Relaxed point defects in Te6SbBi3 (R3m)

Each is one defect in a periodic cell, named by the atoms that it adds and removes. Nearby atoms may have rearranged, and its site needn't be the most stable one. Unless it was free, the lattice is the bulk crystal's, which may come from another functional.

Sb in place of one Te atom (Bi48Sb17Te95, charge -1), relaxed in r2SCAN+rVV10:
160
Lattice="-17.462 0 0 -8.731 -15.1225 0 -8.731 5.0408 20.9069" pbc="T T T"
Bi -24.015 -13.866 2.025
Bi -19.648 -13.865 2.019
Bi -15.278 -13.865 2.019
Bi -10.911 -13.865 2.026
Bi -21.831 -10.085 2.021
Bi -17.463 -10.083 2.013
Bi -13.096 -10.085 2.019
Bi -8.732 -10.088 2.026
Bi -19.646 -6.299 2.02
Bi -15.281 -6.301 2.019
Bi -10.915 -6.303 2.022
Bi -6.549 -6.303 2.023
Bi -17.462 -2.517 2.026
Bi -13.102 -2.52 2.025
Bi -8.732 -2.522 2.022
Bi -4.363 -2.519 2.025
Te -17.457 -12.604 3.748
Te -19.641 -8.822 3.749
Te -15.274 -8.824 3.748
Te -26.188 -12.606 3.761
Te -21.824 -12.605 3.755
Te -13.093 -12.603 3.755
Te -24.006 -8.823 3.758
Te -10.912 -8.824 3.756
Te -21.823 -5.042 3.757
Te -17.457 -5.041 3.755
Te -13.094 -5.044 3.755
Te -8.727 -5.043 3.756
Te -19.638 -1.259 3.761
Te -15.277 -1.26 3.761
Te -10.91 -1.26 3.755
Te -6.545 -1.261 3.756
Te -24.01 -11.347 6.765
Te -19.649 -11.347 6.764
Te -15.288 -11.348 6.764
Te -10.924 -11.348 6.766
Te -21.829 -7.573 6.766
Te -17.469 -7.567 6.765
Te -13.109 -7.57 6.767
Te -8.74 -7.568 6.757
Te -19.65 -3.796 6.762
Te -15.284 -3.796 6.766
Te -10.919 -3.791 6.756
Te -6.558 -3.79 6.754
Te -17.469 -0.006 6.757
Te -13.096 -0.003 6.767
Te -8.738 0.001 6.76
Te -4.376 -0.005 6.759
Bi -26.197 -10.099 8.49
Bi -21.823 -10.095 8.52
Bi -17.466 -10.087 8.514
Bi -13.111 -10.095 8.52
Bi -24.011 -6.311 8.493
Bi -19.639 -6.314 8.519
Bi -15.293 -6.314 8.523
Bi -10.924 -6.31 8.496
Bi -21.822 -2.522 8.483
Bi -17.466 -2.531 8.518
Bi -13.108 -2.524 8.488
Bi -8.735 -2.52 8.491
Bi -19.653 1.252 8.52
Bi -15.281 1.253 8.522
Bi -10.915 1.265 8.518
Bi -6.551 1.263 8.515
Te -28.382 -8.828 10.548
Te -24.011 -8.827 10.548
Te -21.829 -5.05 10.547
Te -13.1 -5.051 10.549
Te -26.196 -5.046 10.543
Te -17.465 -5.022 10.53
Te -24.014 -1.264 10.545
Te -19.65 -1.273 10.549
Te -10.914 -1.265 10.547
Te -21.808 2.499 10.529
Te -13.118 2.5 10.533
Te -19.641 -8.832 10.561
Te -15.288 -8.835 10.562
Te -15.282 -1.274 10.552
Te -17.467 2.514 10.55
Te -8.731 2.519 10.558
Sb -28.401 -11.353 12.481
Sb -23.998 -11.353 12.478
Sb -26.2 -7.574 12.489
Sb -21.822 -7.577 12.489
Sb -13.119 -7.577 12.492
Sb -24.01 -3.785 12.487
Sb -19.641 -3.81 12.482
Sb -15.297 -3.811 12.486
Sb -10.925 -3.787 12.489
Sb -21.844 0.007 12.48
Sb -17.471 -0.012 12.482
Sb -13.094 0.004 12.481
Sb -8.736 0.004 12.488
Sb -19.555 -11.297 12.618
Sb -15.385 -11.292 12.62
Sb -17.471 -7.689 12.616
Te -26.191 -10.092 14.134
Te -28.376 -6.31 14.141
Te -24.011 -6.307 14.14
Te -26.191 -2.531 14.139
Te -21.826 -2.529 14.138
Te -17.463 -2.539 14.141
Te -13.098 -2.53 14.138
Te -19.653 1.254 14.138
Te -15.274 1.253 14.135
Te -30.566 -10.087 14.159
Te -21.822 -10.086 14.158
Te -19.65 -6.321 14.161
Te -15.282 -6.323 14.163
Te -24.019 1.249 14.159
Te -10.907 1.252 14.158
Sb -17.462 -10.09 14.326
Te -28.373 -8.82 17.088
Te -24.015 -8.82 17.087
Te -19.649 -8.821 17.082
Te -15.284 -8.822 17.078
Te -26.193 -5.039 17.087
Te -21.831 -5.036 17.087
Te -17.463 -5.04 17.086
Te -13.095 -5.037 17.086
Te -24.009 -1.266 17.088
Te -19.646 -1.26 17.09
Te -15.281 -1.26 17.09
Te -10.916 -1.265 17.088
Te -21.828 2.517 17.085
Te -17.462 2.522 17.09
Te -13.099 2.52 17.085
Te -8.734 2.518 17.081
Bi -30.556 -7.559 18.819
Bi -26.189 -7.557 18.824
Bi -21.826 -7.557 18.82
Bi -17.459 -7.559 18.819
Bi -28.371 -3.779 18.825
Bi -24.007 -3.779 18.826
Bi -19.642 -3.779 18.825
Bi -15.275 -3.779 18.825
Bi -26.189 0 18.82
Bi -21.825 0.001 18.825
Bi -17.458 0.003 18.828
Bi -13.092 0.002 18.825
Bi -24.007 3.782 18.817
Bi -19.642 3.784 18.825
Bi -15.274 3.784 18.825
Bi -10.911 3.782 18.818
Te -30.562 -10.083 20.868
Te -26.192 -10.084 20.871
Te -21.822 -10.083 20.869
Te -17.461 -10.082 20.866
Te -28.379 -6.304 20.871
Te -24.009 -6.305 20.873
Te -19.641 -6.304 20.869
Te -15.282 -6.305 20.869
Te -26.193 -2.519 20.874
Te -21.825 -2.52 20.873
Te -17.46 -2.522 20.874
Te -13.096 -2.52 20.872
Te -24.011 1.262 20.869
Te -19.645 1.26 20.874
Te -15.276 1.261 20.874
Te -10.912 1.264 20.869
